Relaxed surfaces of Pt3Sn5Pb4O24 (P2)

Miller indices refer to the conventional cell with roughly a = 9.2 Å, b = 9.7 Å, c = 4.8 Å, beta = 90.0°. A slab's termination, or an adsorbate's site, needn't be the most stable one. Unless it was free, the lattice is the bulk crystal's, which may come from another functional.

A (100) slab (48 O, 8 Pb, 6 Pt and 10 Sn atoms), relaxed in r2SCAN with the first 40 atoms held:
72
Lattice="4.7798 0 0 0 9.7822 0 0 0 33.0391" pbc="T T F"
O 3.236 3.302 11.446
O 3.382 0.057 11.518
O 3.303 6.414 11.487
O 0.927 1.535 12.044
O 0.96 4.954 11.974
O 0.871 8.176 12.088
Pb 0.007 3.272 12.945
Sn 0.007 6.503 12.945
Pt 0.007 9.78 12.945
O 3.867 1.535 13.846
O 3.923 8.176 13.802
O 3.834 4.954 13.916
O 1.412 0.057 14.372
O 1.558 3.302 14.444
O 1.491 6.414 14.402
Sn 2.393 1.625 15.306
Pt 2.413 4.891 15.333
Pb 2.391 8.151 15.312
O 3.299 3.285 16.172
O 3.339 6.429 16.236
O 3.329 0.071 16.269
O 0.954 1.569 16.775
O 0.995 4.944 16.77
O 0.897 8.138 16.848
Sn 0.011 0.001 17.725
Pb 0.011 3.27 17.725
Sn 0.011 6.494 17.725
O 3.904 8.138 18.602
O 3.847 1.569 18.675
O 3.806 4.944 18.68
O 1.472 0.071 19.181
O 1.462 6.429 19.214
O 1.502 3.285 19.278
Sn 2.407 1.625 20.144
Pt 2.388 4.891 20.117
Pb 2.41 8.151 20.138
O 3.243 3.302 21.006
O 3.31 6.414 21.048
O 3.389 0.057 21.079
O 0.967 4.954 21.534
O 0.684 1.547 7.047
O 0.582 4.989 7.037
O 0.793 8.132 7.195
Pb 0.018 3.256 8.083
Sn 0.074 6.533 8.19
Sn 0.11 9.759 8.152
O 3.735 1.531 9.019
O 3.781 8.151 8.96
O 3.695 4.947 9.051
O 1.429 0.07 9.67
O 1.478 3.288 9.687
O 1.443 6.432 9.678
Pt 2.376 4.885 10.545
Sn 2.402 1.635 10.575
Pb 2.423 8.154 10.6
O 0.94 1.502 21.588
O 0.866 8.172 21.641
Pb 0.049 3.245 22.464
Sn 0.008 6.528 22.516
Pt 0.016 9.764 22.52
O 3.876 1.524 23.38
O 3.714 4.939 23.376
O 3.9 8.182 23.39
O 1.343 0.052 24.008
O 1.487 3.222 24.026
O 1.398 6.41 24.019
Pt 2.437 4.851 24.831
Sn 2.499 1.622 24.855
Pb 2.432 8.14 24.994
O 3.227 3.309 25.757
O 3.205 6.306 25.837
O 3.031 0.107 26.026
